Relaxed surfaces of Ni7SnP2 (I4/mmm)

Miller indices refer to the conventional cell with roughly a = 3.7 Å, c = 18.0 Å. A slab's termination, or an adsorbate's site, needn't be the most stable one. Unless it was free, the lattice is the bulk crystal's, which may come from another functional.

A (001) slab (14 Ni, 4 P and 2 Sn atoms), relaxed in RPBE with the first 10 atoms held:
20
Lattice="5.2988 0 0 0 5.2988 0 0 0 21.4094" pbc="T T F"
Ni 3.549 0.9 6.048
Ni 0.9 1.749 6.048
Ni 4.399 3.549 6.048
Ni 1.749 4.399 6.048
P 0 0 7.019
P 2.649 2.649 7.019
Ni 1.325 1.325 8.486
Ni 3.974 1.325 8.486
Ni 1.325 3.974 8.486
Ni 3.974 3.974 8.486
P 2.649 0 9.826
P 0 2.649 9.826
Ni 1.326 1.324 11.084
Ni 3.975 1.326 11.084
Ni 1.324 3.973 11.084
Ni 3.973 3.975 11.084
Ni 2.649 0 12.877
Ni 0 2.649 12.877
Sn 0 0 13.13
Sn 2.649 2.649 13.13

A (001) slab with C added as an adsorbate (1 C, 14 Ni, 4 P and 2 Sn atoms), relaxed in RPBE with the first 10 atoms held:
21
Lattice="5.2988 0 0 0 5.2988 0 0 0 21.4094" pbc="T T F"
Sn 0 0 5.78
Sn 2.649 2.649 5.78
Ni 2.649 0 6.037
Ni 0 2.649 6.037
Ni 1.325 1.325 7.827
Ni 3.974 1.325 7.827
Ni 1.325 3.974 7.827
Ni 3.974 3.974 7.827
P 2.649 0 9.069
P 0 2.649 9.069
Ni 1.32 1.329 10.421
Ni 3.979 1.329 10.422
Ni 1.32 3.97 10.422
Ni 3.978 3.97 10.421
P 0 0 11.792
P 2.649 2.649 11.792
Ni 1.397 1.252 13.031
Ni 3.901 1.251 13.032
Ni 1.398 4.047 13.032
Ni 3.901 4.047 13.031
C 2.649 0 13.607

A (001) slab (14 Ni, 4 P and 2 Sn atoms), relaxed in RPBE with the first 10 atoms held:
20
Lattice="5.2988 0 0 0 5.2988 0 0 0 21.4094" pbc="T T F"
Sn 0 0 5.78
Sn 2.649 2.649 5.78
Ni 2.649 0 6.037
Ni 0 2.649 6.037
Ni 1.325 1.325 7.827
Ni 3.974 1.325 7.827
Ni 1.325 3.974 7.827
Ni 3.974 3.974 7.827
P 2.649 0 9.069
P 0 2.649 9.069
Ni 1.325 1.325 10.421
Ni 3.974 1.325 10.422
Ni 1.324 3.974 10.422
Ni 3.974 3.974 10.421
P 0 0 11.839
P 2.649 2.649 11.839
Ni 1.328 1.322 12.991
Ni 3.971 1.321 12.992
Ni 1.328 3.978 12.992
Ni 3.971 3.977 12.991

A (001) slab with O added as an adsorbate (14 Ni, 1 O, 4 P and 2 Sn atoms), relaxed in RPBE with the first 10 atoms held:
21
Lattice="5.2988 0 0 0 5.2988 0 0 0 21.4094" pbc="T T F"
Sn 0 0 5.78
Sn 2.649 2.649 5.78
Ni 2.649 0 6.037
Ni 0 2.649 6.037
Ni 1.325 1.325 7.827
Ni 3.974 1.325 7.827
Ni 1.325 3.974 7.827
Ni 3.974 3.974 7.827
P 2.649 0 9.069
P 0 2.649 9.069
Ni 1.315 1.263 10.446
Ni 4 1.351 10.353
Ni 3.912 3.964 10.446
Ni 1.299 3.948 10.485
P 2.591 2.551 11.86
P 5.201 5.241 11.86
Ni 2.939 0.289 12.239
Ni 0.872 1.538 12.992
Ni 4.187 3.521 12.992
Ni 1.337 3.987 13.13
O 0.188 2.837 14.138

A (001) slab with O added as an adsorbate (14 Ni, 1 O, 4 P and 2 Sn atoms), relaxed in RPBE with the first 10 atoms held:
21
Lattice="5.2988 0 0 0 5.2988 0 0 0 21.4094" pbc="T T F"
Sn 0 0 5.78
Sn 2.649 2.649 5.78
Ni 2.649 0 6.037
Ni 0 2.649 6.037
Ni 1.325 1.325 7.827
Ni 3.974 1.325 7.827
Ni 1.325 3.974 7.827
Ni 3.974 3.974 7.827
P 2.649 0 9.069
P 0 2.649 9.069
Ni 1.326 1.323 10.426
Ni 3.973 1.324 10.425
Ni 1.326 3.975 10.425
Ni 3.972 3.976 10.426
P 0 0 11.817
P 2.649 2.649 11.817
Ni 1.258 1.391 13.045
Ni 4.033 1.384 13.044
Ni 1.265 3.915 13.044
Ni 4.041 3.907 13.045
O 0 2.649 13.902
